Relaxed crystal structures

PdPt2Bi2 (R-3m), relaxed in r2SCAN:
{"group": "R-3m", "cell": {"a": 4.199, "c": 21}, "sites": [["Pd", "3a", 0, 0, 0], ["Pt", "6c", 0, 0, 0.1352], ["Bi", "6c", 0, 0, 0.4081]]}

BaPt2Bi2 (P21/m), relaxed in r2SCAN:
{"group": "P2_1/m", "cell": {"a": 5.031, "b": 4.89, "c": 10.758, "beta": 92.15}, "sites": [["Ba", "2e", 0.236, 0.25, 0.2421], ["Pt", "2e", 0.2558, 0.25, 0.6232], ["Pt", "2e", 0.8237, 0.25, 0.0023], ["Bi", "2e", 0.3043, 0.25, 0.8834], ["Bi", "2e", 0.7491, 0.25, 0.5021]]}

CaLa2Bi2 (P4/mbm), relaxed in PBEsol:
{"group": "P4/mbm", "cell": {"a": 8.604, "c": 4.434}, "sites": [["Ca", "2a", 0, 0, 0], ["La", "4h", 0.1529, 0.6529, 0.5], ["Bi", "4g", 0.3489, 0.8489, 0]]}

Au2TlBi2 (C2/m), relaxed in r2SCAN:
{"group": "C2/m", "cell": {"a": 12.506, "b": 4.581, "c": 5.194, "beta": 111.54}, "sites": [["Au", "4i", 0.2128, 0, 0.8407], ["Tl", "2a", 0, 0, 0], ["Bi", "4i", 0.3727, 0, 0.485]]}

Au2TlBi2 (I4/mmm), relaxed in r2SCAN:
{"group": "I4/mmm", "cell": {"a": 3.909, "c": 17.749}, "sites": [["Tl", "2a", 0, 0, 0], ["Au", "4d", 0, 0.5, 0.25], ["Bi", "4e", 0, 0, 0.3778]]}

KAu2Bi2 (I4/mmm), no spin, relaxed in r2SCAN:
{"group": "I4/mmm", "cell": {"a": 3.96, "c": 18.796}, "sites": [["K", "2a", 0, 0, 0], ["Au", "4d", 0, 0.5, 0.25], ["Bi", "4e", 0, 0, 0.3669]]}

KAu2Bi2 (I4/mmm), no spin, relaxed in r2SCAN:
{"group": "I4/mmm", "cell": {"a": 4.989, "c": 11.886}, "sites": [["K", "2a", 0, 0, 0], ["Au", "4d", 0, 0.5, 0.25], ["Bi", "4e", 0, 0, 0.3697]]}

La2MgBi2 (I4/mmm), relaxed in r2SCAN:
{"group": "I4/mmm", "cell": {"a": 4.688, "c": 29.921}, "sites": [["Mg", "4c", 0, 0.5, 0], ["Bi", "4e", 0, 0, 0.0771], ["La", "4e", 0, 0, 0.1934], ["Bi", "4e", 0, 0, 0.3034], ["La", "4e", 0, 0, 0.4115]]}
